Relaxed point defects in Sc6SeO12 (R-3)

Each is one defect in a periodic cell, named by the atoms that it adds and removes. Nearby atoms may have rearranged, and its site needn't be the most stable one. Unless it was free, the lattice is the bulk crystal's, which may come from another functional.

Sc in place of one O atom (O71Sc37Se6, charge +5), loosely relaxed in r2SCAN:
114
Lattice="0 -10.4975 -2.9041 -9.0911 -5.2488 2.9041 -9.0911 0 -8.7122" pbc="T T T"
O -10.551 -10.2 -10.633
O -12.489 -11.642 -9.306
O -8.33 -6.984 -9.27
Sc -14.403 -11.125 -8.895
Sc -10.432 -6.933 -8.949
Sc -9.844 -3.269 -8.918
Se -13.581 -7.875 -8.65
Sc -7.797 -8.854 -8.601
Sc -11.239 -10.235 -8.538
O -16.315 -10.667 -8.183
O -9.854 -8.784 -8.197
O -10.222 -12.066 -8.145
O -7.171 -10.709 -8.119
O -11.704 -2.895 -8.134
O -6.095 -7.549 -7.889
O -17.141 -14.614 -7.736
O -13.136 -9.332 -7.699
O -15.058 -7.487 -7.662
O -12.499 -6.784 -7.719
O -8.593 -1.457 -7.703
O -14.629 -14.246 -6.841
O -12.115 -13.491 -6.773
O -14.06 -11.665 -6.821
O -10.061 -6.399 -6.779
O -7.579 -5.534 -6.796
O -9.531 -3.811 -6.765
O -11.001 -10.344 -6.392
O -16.993 -8.937 -6.365
O -12.855 -4.412 -6.376
O -8.334 -12.182 -6.347
O -7.995 -8.934 -6.336
O -6.412 -2.379 -6.337
Sc -10.055 -8.536 -6.205
Sc -10.426 -12.257 -6.091
Sc -6.813 -10.924 -6.131
Sc -16.043 -10.784 -6.068
Sc -6.654 -7.235 -6.057
Sc -14.944 -4.292 -6.01
Sc -5.859 -4.24 -5.965
Sc -11.507 -2.971 -6.04
Se -13.619 -13.133 -5.87
Se -18.156 -5.278 -5.798
Se -9.104 -5.238 -5.796
Sc -12.87 -9.934 -5.567
Sc -3.795 -9.889 -5.613
Sc -12.298 -6.217 -5.587
Sc -8.306 -2.017 -5.613
Sc -15.724 -7.536 -5.537
O -14.77 -9.417 -5.182
O -11.757 -8.146 -5.208
O -14.366 -6.107 -5.218
O -5.389 -6.16 -5.07
O -5.843 -9.343 -5.037
O -13.257 -14.575 -4.831
O -12.707 -12.03 -4.797
O -8.516 -6.779 -4.798
O -10.555 -5.001 -4.801
O -8.056 -4.164 -4.784
Sc -7.809 -8.832 -4.346
O -10.203 -11.855 -3.916
O -5.538 -3.694 -3.865
O -4.923 -1.126 -3.878
O -9.688 -9.253 -3.784
O -7.718 -10.75 -3.669
O -3.629 -9.677 -3.533
O -12.506 -6.37 -3.477
O -12.889 -9.697 -3.412
O -3.394 -6.404 -3.438
Sc -9.904 -13.958 -3.114
Sc -11.585 -8.177 -3.093
Sc -2.301 -8.22 -3.124
Sc -14.405 -5.828 -3.146
O -6.796 -7.846 -3.004
Sc -5.203 -5.719 -2.968
Se -9.349 -10.826 -2.924
Sc -5.448 -9.429 -2.894
Se -4.496 -2.61 -2.886
Sc -6.596 -12.801 -2.653
Sc -3.104 -11.503 -2.7
Sc -11.284 -4.928 -2.698
Sc -12.431 -11.54 -2.635
Sc -8.344 -6.621 -2.59
Sc -2.085 -4.953 -2.641
Sc -7.709 -3.443 -2.625
O -9.785 -3.61 -2.359
O -11.74 -13.388 -2.342
O -5.257 -11.302 -2.333
O -10.279 -6.794 -2.319
O -1.112 -6.788 -2.314
O -7.008 -5.272 -2.2
O -10.6 -10.322 -1.867
O -4.085 -4.09 -1.911
O -6.016 -2.196 -1.933
O -3.478 -1.52 -1.912
O -8.657 -11.96 -1.844
O -9.533 -14.348 -0.994
O -12.118 -8.234 -0.955
O -3.08 -8.247 -1.006
O -0.994 -1.176 -0.966
O -5.598 -8.999 -0.864
O -4.956 -6.408 -0.91
O -6.418 -12.868 -0.568
O -8.324 -6.939 -0.573
O -11.064 -5.084 -0.589
O -1.859 -5.027 -0.579
O -7.929 -3.644 -0.522
Sc -10.45 -6.984 -0.188
Sc -6.884 -5.548 -0.091
Sc -3.718 -4.659 0.242
Sc -8.271 -12.492 0.259
Sc -7.658 -8.708 0.345
O -9.766 -8.783 0.538
O -5.633 -4.104 0.59
O -7.565 -5.592 1.957

Sc in place of one O atom (O71Sc37Se6, charge -1), loosely relaxed in r2SCAN:
114
Lattice="0 -10.4975 -2.9041 -9.0911 -5.2488 2.9041 -9.0911 0 -8.7122" pbc="T T T"
O -10.567 -10.233 -10.65
O -8.361 -6.991 -9.361
O -12.478 -11.636 -9.22
Sc -10.434 -6.948 -9
Sc -14.405 -11.094 -8.933
Sc -9.836 -3.262 -8.935
Sc -7.704 -8.785 -8.581
Sc -11.156 -10.244 -8.533
O -9.807 -8.779 -8.261
O -10.09 -11.995 -8.222
O -16.307 -10.718 -8.189
O -7.102 -10.702 -8.154
O -11.668 -2.842 -8.111
O -17.215 -14.606 -7.78
O -13.084 -9.267 -7.773
O -6.17 -7.463 -7.768
O -12.592 -6.704 -7.792
O -15.077 -7.554 -7.737
O -8.517 -1.466 -7.733
O -14.899 -14.243 -6.963
O -7.653 -5.719 -6.86
O -11.842 -13.37 -6.782
O -14.122 -11.44 -6.822
O -10.184 -6.49 -6.829
O -9.582 -3.901 -6.755
O -10.965 -10.309 -6.419
O -17.001 -8.953 -6.39
O -7.925 -8.99 -6.441
O -12.887 -4.347 -6.384
O -8.267 -12.198 -6.339
O -6.199 -2.393 -6.314
Sc -9.898 -8.557 -6.204
Sc -16.068 -10.821 -6.07
Sc -6.248 -4.519 -6.097
Sc -14.982 -4.289 -6.075
Sc -10.346 -12.217 -6.019
Sc -6.907 -10.782 -6.017
Sc -11.445 -2.983 -5.905
Se -13.629 -12.904 -5.807
Se -9.224 -5.34 -5.815
Sc -12.879 -9.832 -5.652
Sc -6.558 -7.65 -5.709
Sc -12.313 -6.222 -5.665
Sc -3.683 -9.894 -5.644
Sc -15.717 -7.53 -5.631
Sc -8.174 -1.975 -5.559
O -5.601 -9.368 -5.309
O -11.734 -8.136 -5.337
O -14.352 -6.101 -5.277
O -5.285 -6.092 -5.317
O -14.813 -9.398 -5.202
O -13.113 -14.875 -4.832
O -12.674 -11.736 -4.765
O -10.843 -4.998 -4.84
O -7.82 -3.918 -4.837
O -9.225 -8.107 -4.278
O -10.191 -11.834 -3.927
O -7.273 -10.944 -3.918
O -5.393 -3.82 -3.818
O -4.994 -1.279 -3.761
O -6.414 -7.62 -3.588
O -3.767 -9.629 -3.483
O -3.372 -6.311 -3.528
O -12.814 -9.433 -3.418
Sc -10.994 -8.215 -3.36
O -12.519 -6.523 -3.433
Sc -9.857 -13.768 -3.163
Sc -2.418 -8.183 -3.183
Sc -5.298 -5.925 -3.177
Sc -14.394 -5.444 -3.234
Sc -5.853 -9.568 -3.133
Se -8.978 -10.553 -2.979
Sc -6.631 -12.767 -2.702
Sc -12.187 -11.37 -2.747
Sc -11.247 -4.881 -2.73
Sc -2.06 -4.914 -2.75
Sc -7.697 -3.569 -2.739
Se -4.457 -2.666 -2.65
Sc -3.163 -11.438 -2.622
Sc -8.196 -7.274 -2.616
O -11.771 -13.337 -2.37
Sc -13.548 -7.901 -2.416
O -1.127 -6.755 -2.413
O -7.144 -5.472 -2.361
O -9.725 -3.608 -2.395
O -5.216 -11.362 -2.298
O -10.167 -6.74 -2.295
O -10.611 -10.035 -2.004
O -8.587 -11.915 -1.947
O -7.909 -9.27 -1.938
O -3.917 -4.097 -1.82
O -5.948 -2.476 -1.812
O -3.482 -1.49 -1.801
O -3.033 -8.146 -1.054
O -9.584 -14.318 -1.019
O -5.521 -9.002 -0.989
O -5.024 -6.446 -1.036
O -0.955 -1.169 -0.983
O -12.088 -8.15 -0.879
O -6.437 -12.874 -0.617
O -1.808 -5.024 -0.578
O -7.911 -3.712 -0.554
O -8.282 -6.957 -0.535
O -10.912 -5.03 -0.544
Sc -10.333 -6.912 -0.21
Sc -6.907 -5.516 -0.231
Se -4.505 -7.855 -0.046
Sc -8.296 -12.5 0.174
Sc -7.684 -8.798 0.177
Sc -3.671 -4.592 0.266
O -5.616 -4.131 0.53
O -9.779 -8.748 0.552
O -7.569 -5.555 1.898
Se -9.072 -5.259 2.881

Sc in place of one O atom (O71Sc37Se6, charge -3), loosely relaxed in r2SCAN:
114
Lattice="0 -10.4975 -2.9041 -9.0911 -5.2488 2.9041 -9.0911 0 -8.7122" pbc="T T T"
O -12.534 -11.728 -9.203
O -8.453 -6.854 -9.151
Sc -14.415 -11.102 -8.941
Sc -10.516 -6.893 -8.892
Sc -9.753 -3.249 -8.874
Sc -11.279 -10.256 -8.585
Sc -7.905 -8.766 -8.563
O -10.133 -11.992 -8.212
O -9.927 -8.798 -8.249
O -16.262 -10.728 -8.139
O -7.175 -10.602 -8.125
O -11.648 -2.826 -8.12
O -13.157 -9.297 -7.801
O -12.77 -6.647 -7.77
O -15.164 -7.59 -7.742
O -8.461 -1.873 -7.666
O -16.771 -14.256 -7.634
O -14.245 -14.261 -6.955
O -9.659 -4.04 -6.852
O -11.985 -13.223 -6.757
O -14.073 -11.606 -6.816
O -10.434 -6.517 -6.786
O -7.323 -5.648 -6.733
O -11.022 -10.319 -6.356
O -16.966 -9.031 -6.408
O -12.88 -4.317 -6.41
O -8.255 -12.162 -6.331
O -8.143 -8.714 -6.278
Sc -10.227 -8.421 -6.193
O -6.232 -2.356 -6.237
Sc -10.268 -12.166 -6.071
Sc -6.615 -11.038 -6.039
Sc -16.04 -10.806 -5.962
Sc -6.474 -7.433 -6.009
Sc -5.846 -4.331 -5.955
Sc -15.001 -4.212 -6.009
Sc -11.462 -2.962 -5.995
Se -13.537 -13.066 -5.899
Sc -3.767 -9.874 -5.674
Se -9.186 -5.179 -5.654
Sc -8.173 -1.906 -5.652
Sc -12.913 -9.926 -5.597
Sc -12.353 -6.144 -5.648
Sc -15.721 -7.579 -5.534
O -5.723 -9.277 -5.335
O -12.056 -8.112 -5.324
O -14.428 -6.06 -5.262
O -14.767 -9.378 -5.207
O -5.186 -6.24 -5.234
O -15.169 -12.939 -5.078
O -13.035 -14.419 -4.857
O -12.81 -11.916 -4.754
O -10.739 -4.804 -4.783
O -8.207 -3.902 -4.844
Sc -8.047 -9.129 -4.341
O -9.753 -8.234 -4.123
O -4.863 -0.795 -3.989
O -10.246 -11.824 -3.879
O -7.143 -10.842 -3.93
O -5.823 -4.12 -3.901
O -6.828 -7.644 -3.743
O -3.799 -9.629 -3.595
O -12.481 -6.276 -3.518
O -12.829 -9.64 -3.418
O -3.445 -6.387 -3.417
Sc -11.583 -8.054 -3.158
Sc -5.409 -5.924 -3.161
Sc -9.875 -13.838 -3.135
Sc -5.675 -9.541 -3.067
Sc -2.376 -8.241 -3.073
Sc -14.382 -5.738 -3.113
Se -4.375 -2.73 -2.905
Sc -6.61 -12.735 -2.797
Se -9.279 -10.72 -2.809
Sc -12.295 -11.497 -2.663
Sc -3.13 -11.432 -2.686
Sc -2.124 -4.951 -2.654
Sc -11.225 -4.849 -2.681
Sc -7.627 -3.563 -2.739
Sc -8.411 -7.144 -2.401
O -1.11 -6.793 -2.352
O -9.762 -3.527 -2.37
O -11.708 -13.363 -2.295
O -5.177 -11.33 -2.327
O -7.269 -5.507 -2.267
O -10.287 -6.64 -2.244
O -6.049 -2.342 -1.956
O -8.566 -11.994 -1.932
O -10.623 -10.356 -1.852
O -1.89 -10.053 -1.884
O -8.086 -9.161 -1.92
O -4.003 -4.138 -1.885
O -3.401 -1.522 -1.918
O -9.542 -14.275 -1
O -5.569 -8.999 -1.021
O -11.818 -8.356 -0.997
O -3.145 -8.006 -1.02
O -5.192 -6.462 -1.042
O -0.986 -1.158 -0.964
O -6.407 -12.806 -0.683
O -1.887 -5.011 -0.568
O -7.919 -3.687 -0.558
O -10.978 -5.01 -0.538
O -8.396 -6.915 -0.395
Sc -6.943 -5.513 -0.159
Sc -10.498 -6.969 -0.131
Se -4.597 -7.82 -0.025
Sc -7.743 -8.82 0.203
Sc -3.713 -4.543 0.24
Sc -8.238 -12.478 0.291
O -5.641 -4.092 0.53
O -9.788 -8.789 0.624
O -7.536 -5.508 1.906
Se -9.052 -5.24 2.826

Sc in place of one O atom (O71Sc37Se6, charge +2, atomic moments summing to 0.8 μB), loosely relaxed in r2SCAN:
114
Lattice="0 -10.4975 -2.9041 -9.0911 -5.2488 2.9041 -9.0911 0 -8.7122" pbc="T T T"
Sc -9.733 -8.97 -10.237
O -12.632 -11.843 -9.196
O -8.378 -6.963 -9.178
Sc -14.447 -11.081 -8.927
Sc -9.866 -3.314 -8.943
Sc -10.386 -6.707 -8.663
Sc -7.397 -8.702 -8.522
Sc -11.438 -10.416 -8.355
O -10.101 -8.775 -8.282
O -10.223 -12.06 -8.187
O -7.207 -10.684 -8.192
O -11.722 -2.844 -8.162
O -16.295 -10.695 -8.113
O -13.216 -9.402 -7.773
O -12.503 -6.738 -7.813
O -8.551 -1.701 -7.799
O -16.868 -14.322 -7.676
O -15.101 -7.527 -7.702
O -5.928 -7.488 -7.694
O -14.57 -14.211 -6.751
O -12.08 -13.434 -6.778
O -14.064 -11.638 -6.76
O -7.588 -5.582 -6.752
O -9.587 -3.911 -6.834
O -10.094 -6.44 -6.668
O -7.991 -8.884 -6.494
O -8.353 -12.227 -6.405
O -17.012 -8.983 -6.424
O -12.892 -4.413 -6.409
O -6.393 -2.388 -6.357
O -10.973 -10.31 -6.337
Sc -7.022 -10.765 -6.065
Sc -10.404 -12.218 -5.987
Sc -16.047 -10.792 -5.996
Sc -9.918 -8.561 -6.043
Sc -5.893 -4.301 -5.989
Sc -14.989 -4.23 -5.986
Sc -11.483 -3.039 -6.031
Se -13.538 -13.088 -5.804
Se -9.068 -5.244 -5.753
Sc -3.849 -9.935 -5.682
Sc -12.861 -9.891 -5.576
Sc -15.695 -7.617 -5.558
Sc -6.695 -7.501 -5.589
Sc -12.304 -6.195 -5.588
Sc -8.276 -1.993 -5.6
O -5.774 -9.366 -5.304
O -11.786 -8.115 -5.273
O -14.778 -9.411 -5.208
O -14.412 -6.088 -5.236
O -5.293 -6.099 -5.223
O -13.121 -14.56 -4.838
O -12.533 -11.968 -4.843
O -8.575 -6.639 -4.755
O -10.576 -4.912 -4.811
O -8.069 -4.065 -4.84
O -10.131 -11.641 -3.855
O -7.646 -10.808 -3.918
O -9.6 -9.05 -3.943
O -5.603 -3.726 -3.881
O -5.029 -1.15 -3.894
O -3.932 -9.651 -3.62
O -12.906 -9.605 -3.485
O -6.426 -7.614 -3.475
O -12.483 -6.35 -3.494
O -3.389 -6.323 -3.5
Sc -2.598 -8.216 -3.376
Sc -5.978 -9.544 -3.176
Sc -9.927 -13.767 -3.068
Sc -11.512 -8.196 -3.145
Sc -14.398 -5.879 -3.126
Sc -5.35 -5.834 -3.125
Se -9.124 -10.467 -2.931
Se -4.582 -2.603 -2.904
Sc -6.714 -12.764 -2.713
Sc -12.301 -11.402 -2.736
Sc -8.297 -7.209 -2.689
Sc -11.203 -4.928 -2.686
Sc -2.235 -4.826 -2.739
Sc -7.756 -3.528 -2.689
Sc -3.363 -11.45 -2.649
O -11.883 -13.348 -2.476
O -7.218 -5.433 -2.351
O -5.358 -11.317 -2.322
O -10.239 -6.791 -2.342
O -9.825 -3.516 -2.32
O -1.287 -7.141 -2.068
O -8.105 -9.319 -1.973
O -8.633 -11.862 -1.896
O -10.612 -10.14 -1.946
O -4.122 -4.069 -1.939
O -6.061 -2.277 -1.925
O -3.55 -1.511 -1.933
O -2.331 -9.915 -1.698
O -1.034 -1.274 -1.056
O -9.756 -14.177 -0.988
O -5.703 -8.997 -1.011
O -12.167 -8.226 -0.979
O -5.058 -6.328 -0.995
O -1.927 -4.994 -0.659
O -6.46 -12.826 -0.615
O -8.34 -6.96 -0.561
O -10.997 -5.053 -0.557
O -7.98 -3.69 -0.558
Sc -10.459 -6.962 -0.276
Sc -6.977 -5.494 -0.273
Se -4.657 -7.847 -0.004
Sc -8.244 -12.323 0.127
Sc -7.766 -8.784 0.176
Sc -3.802 -4.601 0.201
O -9.823 -8.8 0.512
O -5.711 -4.099 0.587
O -7.566 -5.591 1.868
Se -9.022 -5.575 2.744

Sc in place of one O atom (O71Sc37Se6, charge +4, atomic moments summing to 0.9 μB), loosely relaxed in r2SCAN:
114
Lattice="0 -10.4975 -2.9041 -9.0911 -5.2488 2.9041 -9.0911 0 -8.7122" pbc="T T T"
O -10.549 -10.213 -10.624
O -12.474 -11.651 -9.278
O -8.332 -6.995 -9.262
Sc -14.391 -11.125 -8.892
Sc -10.433 -6.936 -8.935
Sc -9.835 -3.267 -8.916
Se -13.585 -7.879 -8.678
Sc -11.236 -10.233 -8.53
Sc -7.811 -8.853 -8.548
O -16.319 -10.676 -8.198
O -9.862 -8.782 -8.183
O -10.196 -12.052 -8.129
O -7.147 -10.699 -8.094
O -11.688 -2.888 -8.125
O -6.093 -7.554 -7.843
O -17.136 -14.627 -7.713
O -13.156 -9.34 -7.722
O -15.066 -7.503 -7.692
O -12.518 -6.767 -7.738
O -8.58 -1.464 -7.701
O -14.62 -14.232 -6.834
O -12.106 -13.454 -6.756
O -14.078 -11.654 -6.796
O -10.083 -6.397 -6.754
O -7.576 -5.556 -6.799
O -9.518 -3.815 -6.777
O -11.045 -10.341 -6.403
O -16.989 -8.933 -6.383
O -12.855 -4.38 -6.376
O -8.303 -12.183 -6.346
O -8.046 -8.941 -6.314
O -6.39 -2.368 -6.344
Sc -10.13 -8.523 -6.167
Sc -10.395 -12.22 -6.061
Sc -6.769 -10.933 -6.086
Sc -16.056 -10.793 -6.056
Sc -6.65 -7.316 -5.96
Sc -14.941 -4.284 -6.016
Sc -5.892 -4.255 -5.969
Sc -11.474 -2.968 -6.017
Se -13.621 -13.125 -5.847
Se -18.148 -5.285 -5.791
Se -9.078 -5.24 -5.792
Sc -12.907 -9.945 -5.571
Sc -3.767 -9.848 -5.613
Sc -12.295 -6.179 -5.599
Sc -8.28 -2.002 -5.599
Sc -15.713 -7.535 -5.547
O -11.903 -8.124 -5.278
O -14.798 -9.417 -5.185
O -14.37 -6.092 -5.228
O -5.79 -9.245 -5.135
O -5.401 -6.15 -5.029
O -13.232 -14.571 -4.832
O -12.709 -12.022 -4.771
O -8.479 -6.693 -4.789
O -10.537 -4.954 -4.799
O -8.029 -4.114 -4.809
Sc -7.976 -9.022 -4.322
O -9.883 -9.074 -3.995
O -10.133 -11.799 -3.88
O -5.513 -3.687 -3.872
O -4.897 -1.118 -3.879
O -7.434 -10.87 -3.799
O -3.664 -9.675 -3.524
O -12.494 -6.321 -3.501
O -12.922 -9.691 -3.414
O -3.401 -6.415 -3.412
Sc -14.399 -5.813 -3.15
Sc -9.868 -13.911 -3.101
Sc -11.615 -8.16 -3.138
Sc -2.326 -8.223 -3.107
Sc -5.547 -9.528 -2.97
O -6.981 -8.037 -2.977
Sc -5.173 -5.657 -2.962
Se -4.466 -2.599 -2.898
Se -9.319 -10.808 -2.779
Sc -6.599 -12.798 -2.67
Sc -3.096 -11.497 -2.688
Sc -11.268 -4.901 -2.689
Sc -12.442 -11.525 -2.625
Sc -8.37 -6.676 -2.612
Sc -2.078 -4.961 -2.632
Sc -7.703 -3.46 -2.644
O -11.719 -13.367 -2.326
O -5.206 -11.359 -2.313
O -10.305 -6.778 -2.309
O -1.105 -6.793 -2.314
O -9.776 -3.572 -2.35
O -7.019 -5.318 -2.249
O -10.691 -10.347 -1.853
O -4.052 -4.083 -1.914
O -5.973 -2.225 -1.945
O -3.451 -1.513 -1.917
O -8.656 -12.082 -1.84
O -9.533 -14.358 -0.973
O -12.108 -8.225 -0.968
O -3.057 -8.236 -0.997
O -0.982 -1.18 -0.96
O -5.571 -9.01 -0.92
O -4.969 -6.414 -0.935
O -6.414 -12.872 -0.569
O -8.335 -6.935 -0.564
O -11.03 -5.051 -0.577
O -1.846 -5.026 -0.567
O -7.904 -3.684 -0.543
Sc -10.449 -6.968 -0.19
Sc -6.886 -5.558 -0.112
Sc -3.709 -4.641 0.246
Sc -8.264 -12.529 0.271
Sc -7.663 -8.717 0.322
O -9.768 -8.785 0.527
O -5.629 -4.116 0.583
O -7.559 -5.586 1.956

Sc in place of one Se atom (O72Sc37Se5, charge -3), relaxed in r2SCAN:
114
Lattice="0 -10.4975 -2.9041 -9.0911 -5.2488 2.9041 -9.0911 0 -8.7122" pbc="T T T"
O -10.85 -10.118 -10.598
O -12.536 -11.674 -9.24
O -8.383 -6.919 -9.231
Sc -14.433 -11.134 -8.959
Sc -10.449 -6.91 -8.909
Sc -9.852 -3.194 -8.922
Sc -11.251 -10.189 -8.578
Sc -7.738 -8.772 -8.576
O -10.219 -12.028 -8.161
O -7.215 -10.703 -8.171
O -9.856 -8.758 -8.169
O -16.274 -10.735 -8.148
O -11.747 -2.87 -8.093
O -13.143 -9.339 -7.757
O -16.98 -14.41 -7.684
O -15.105 -7.636 -7.74
O -6.024 -7.552 -7.738
O -12.637 -6.734 -7.7
O -8.546 -1.708 -7.683
O -14.577 -14.253 -6.775
O -12.109 -13.43 -6.769
O -14.092 -11.664 -6.785
O -10.122 -6.418 -6.763
O -7.6 -5.584 -6.778
O -9.606 -3.872 -6.768
O -8.345 -12.245 -6.382
O -10.979 -10.279 -6.377
O -17.023 -8.985 -6.422
O -7.964 -8.96 -6.387
O -12.89 -4.394 -6.361
O -6.361 -2.402 -6.324
Sc -6.988 -10.802 -6.064
Sc -9.892 -8.517 -6.056
Sc -10.414 -12.18 -6.041
Sc -16.055 -10.793 -6.046
Sc -15.035 -4.307 -6.016
Sc -5.887 -4.313 -6.036
Sc -11.517 -2.965 -6.004
Se -13.612 -13.115 -5.806
Se -9.1 -5.272 -5.793
Sc -8.29 -2.037 -5.668
Sc -12.853 -9.882 -5.607
Sc -3.77 -9.88 -5.615
Sc -15.803 -7.499 -5.598
Sc -6.687 -7.545 -5.606
Sc -12.311 -6.194 -5.567
O -5.701 -9.387 -5.274
O -14.775 -9.4 -5.228
O -11.753 -8.106 -5.231
O -14.362 -6.121 -5.182
O -5.298 -6.122 -5.236
O -13.135 -14.564 -4.812
O -12.61 -11.971 -4.826
O -8.61 -6.707 -4.811
O -10.581 -4.97 -4.788
O -8.073 -4.123 -4.831
O -10.108 -11.62 -3.885
O -7.6 -10.773 -3.928
O -9.571 -9.037 -3.905
O -5.572 -3.772 -3.89
O -5.046 -1.179 -3.905
O -12.883 -9.622 -3.479
O -3.819 -9.623 -3.534
O -6.428 -7.637 -3.484
O -3.407 -6.343 -3.488
O -12.48 -6.357 -3.442
Sc -5.871 -9.55 -3.15
Sc -11.495 -8.199 -3.11
Sc -2.378 -8.245 -3.118
Sc -14.411 -5.863 -3.101
Sc -5.329 -5.862 -3.109
Sc -9.891 -13.707 -3.048
Se -9.082 -10.472 -2.922
Se -4.57 -2.629 -2.91
Sc -6.665 -12.778 -2.713
Sc -12.295 -11.43 -2.68
Sc -3.146 -11.437 -2.7
Sc -8.29 -7.226 -2.659
Sc -2.127 -4.951 -2.67
Sc -11.194 -4.941 -2.652
Sc -7.767 -3.564 -2.675
O -11.82 -13.342 -2.392
O -5.292 -11.35 -2.355
O -10.218 -6.784 -2.328
O -1.159 -6.759 -2.293
O -7.203 -5.465 -2.339
O -9.837 -3.499 -2.334
O -8.06 -9.325 -1.952
O -8.575 -11.871 -1.947
O -10.582 -10.159 -1.938
O -4.089 -4.079 -1.93
O -6.073 -2.313 -1.947
O -3.604 -1.49 -1.942
O -9.635 -14.036 -1.033
O -5.544 -9.009 -1.016
O -12.158 -8.192 -0.978
O -3.078 -8.109 -0.975
O -5.039 -6.405 -0.959
O -1.203 -1.333 -1.031
O -6.435 -12.874 -0.623
O -1.908 -5.008 -0.568
O -7.962 -3.715 -0.555
O -8.326 -6.985 -0.546
O -10.966 -5.04 -0.545
Sc -10.444 -6.972 -0.139
Sc -6.932 -5.553 -0.138
Se -4.546 -7.872 -0.001
Sc -8.329 -12.549 0.207
Sc -7.733 -8.833 0.193
Sc -3.749 -4.609 0.244
O -9.799 -8.824 0.516
O -5.645 -4.069 0.524
O -7.332 -5.624 1.882
Sc -9.09 -5.248 2.902

Sc in place of one Se atom (O72Sc37Se5, charge -2, atomic moments summing to 0.9 μB), loosely relaxed in r2SCAN:
114
Lattice="0 -10.4975 -2.9041 -9.0911 -5.2488 2.9041 -9.0911 0 -8.7122" pbc="T T T"
O -10.844 -10.12 -10.597
O -12.532 -11.68 -9.24
O -8.383 -6.922 -9.232
Sc -14.424 -11.122 -8.949
Sc -10.452 -6.915 -8.903
Sc -9.851 -3.207 -8.928
Sc -11.244 -10.193 -8.568
Sc -7.738 -8.771 -8.555
O -10.216 -12.03 -8.161
O -7.212 -10.703 -8.167
O -9.854 -8.758 -8.167
O -16.276 -10.736 -8.145
O -11.751 -2.872 -8.1
O -13.145 -9.344 -7.762
O -16.976 -14.414 -7.682
O -15.103 -7.634 -7.738
O -6.027 -7.549 -7.738
O -12.633 -6.738 -7.703
O -8.544 -1.709 -7.687
O -14.584 -14.251 -6.78
O -12.114 -13.431 -6.772
O -14.091 -11.664 -6.786
O -10.12 -6.415 -6.766
O -7.598 -5.582 -6.778
O -9.601 -3.867 -6.778
O -8.342 -12.245 -6.381
O -10.978 -10.28 -6.379
O -17.024 -8.99 -6.421
O -7.962 -8.96 -6.385
O -12.891 -4.392 -6.369
O -6.359 -2.399 -6.329
Sc -6.986 -10.801 -6.058
Sc -9.891 -8.52 -6.051
Sc -10.413 -12.179 -6.04
Sc -16.049 -10.801 -6.036
Sc -15.028 -4.307 -6.017
Sc -5.881 -4.31 -6.033
Sc -11.51 -2.97 -5.997
Se -13.614 -13.113 -5.804
Se -9.096 -5.272 -5.795
Sc -8.281 -2.031 -5.651
Sc -12.852 -9.883 -5.608
Sc -3.773 -9.88 -5.616
Sc -15.786 -7.508 -5.601
Sc -6.682 -7.545 -5.602
Sc -12.304 -6.196 -5.572
O -5.702 -9.388 -5.268
O -14.775 -9.398 -5.231
O -11.753 -8.107 -5.235
O -14.359 -6.119 -5.189
O -5.298 -6.12 -5.233
O -13.139 -14.566 -4.818
O -12.608 -11.974 -4.828
O -8.608 -6.703 -4.812
O -10.581 -4.961 -4.798
O -8.073 -4.12 -4.835
O -10.109 -11.624 -3.881
O -7.6 -10.783 -3.918
O -9.574 -9.04 -3.904
O -5.574 -3.769 -3.887
O -5.042 -1.177 -3.898
O -12.883 -9.624 -3.482
O -3.823 -9.625 -3.527
O -6.429 -7.637 -3.481
O -3.407 -6.345 -3.484
O -12.48 -6.355 -3.448
Sc -9.9 -13.713 -3.065
Sc -5.878 -9.547 -3.145
Sc -11.5 -8.198 -3.114
Sc -2.396 -8.236 -3.115
Sc -14.409 -5.863 -3.099
Sc -5.33 -5.861 -3.108
Se -9.086 -10.471 -2.921
Se -4.567 -2.63 -2.912
Sc -6.671 -12.774 -2.719
Sc -12.3 -11.433 -2.683
Sc -3.153 -11.436 -2.698
Sc -8.291 -7.224 -2.664
Sc -11.196 -4.942 -2.658
Sc -2.132 -4.943 -2.679
Sc -7.768 -3.564 -2.676
O -11.822 -13.345 -2.387
O -5.291 -11.351 -2.347
O -10.22 -6.784 -2.33
O -1.158 -6.753 -2.295
O -7.203 -5.464 -2.336
O -9.839 -3.499 -2.335
O -8.062 -9.328 -1.95
O -8.581 -11.876 -1.938
O -10.584 -10.162 -1.938
O -4.091 -4.079 -1.929
O -6.068 -2.312 -1.944
O -3.598 -1.492 -1.936
O -9.637 -14.034 -1.029
O -5.549 -9.006 -1.013
O -12.155 -8.194 -0.977
O -3.078 -8.11 -0.978
O -5.037 -6.4 -0.954
O -1.205 -1.329 -1.033
O -6.43 -12.872 -0.616
O -1.906 -5.007 -0.571
O -7.965 -3.713 -0.555
O -8.328 -6.985 -0.549
O -10.97 -5.041 -0.549
Sc -10.443 -6.973 -0.16
Sc -6.938 -5.55 -0.148
Se -4.545 -7.872 -0.002
Sc -8.33 -12.537 0.212
Sc -7.731 -8.828 0.187
Sc -3.758 -4.622 0.233
O -9.799 -8.821 0.517
O -5.65 -4.064 0.525
O -7.337 -5.624 1.881
Sc -9.091 -5.247 2.902
